Relaxed structures: R-3m MgAl2Se4(0001) on Fd-3m Ge(111)

1 cell of MgAl2Se4(0001) on 1 of Ge(111), with [2-1-10] along [10-1]; the film is strained by +3.3% and +3.3% in the plane and −1.6% along its normal. The learned potential PET-MAD placed the film on the substrate, for up to three pairs of terminations. DFT then relaxed up to 6 Å on each side of the interface, with the rest of the substrate held and the rest of the film rigid, and the same atoms of each slab alone.

The interface (4 Al, 14 Ge, 1 H, 2 Mg and 8 Se atoms), relaxed in r2SCAN+rVV10:
29
Lattice="4.0008 0 0 -2.0004 3.4648 0 0 0 60.48" pbc="T T F"
H 2.011 1.156 6.891
Ge 2.009 1.157 8.433
Ge 0.008 2.312 9.212
Ge 0.007 2.311 11.657
Ge 0.007 0.001 12.479
Ge 0 0 14.928
Ge 2 1.155 15.745
Ge 2 1.155 18.195
Ge 0 2.31 19.011
Ge 0 2.31 21.461
Ge 0 0 22.278
Ge -1.985 3.457 24.737
Ge 2.013 1.149 25.547
Ge 1.999 1.16 28.018
Ge -0.01 2.32 28.783
Se 3.97 0.026 31.515
Al 1.972 1.18 32.522
Se 1.982 1.175 34.82
Mg 3.985 0.019 36.217
Se -0.016 2.329 37.611
Al -0.017 2.329 39.902
Se 3.984 0.019 40.901
Se -0.017 2.329 44.181
Al 3.984 0.019 45.179
Se 3.986 0.02 47.47
Mg -0.015 2.329 48.864
Se 1.986 1.175 50.259
Al 1.994 1.17 52.55
Se -0.006 2.325 53.555

The strained slab of R-3m MgAl2Se4(0001) alone (4 Al, 2 Mg and 8 Se atoms), relaxed in r2SCAN+rVV10:
14
Lattice="4.0008 0 0 -2.0004 3.4648 0 0 0 35.84" pbc="T T F"
Se 0.002 0.005 6.906
Al 2.001 1.161 7.912
Se 2.002 1.171 10.202
Mg 0.001 0.016 11.596
Se 0 2.326 12.99
Al 0 2.326 15.281
Se 0 0.016 16.279
Se -0.001 2.326 19.559
Al 0 0.016 20.558
Se 0.001 0.016 22.849
Mg 0.001 2.326 24.242
Se 2.002 1.172 25.638
Al 2.01 1.167 27.929
Se 0.01 2.322 28.934
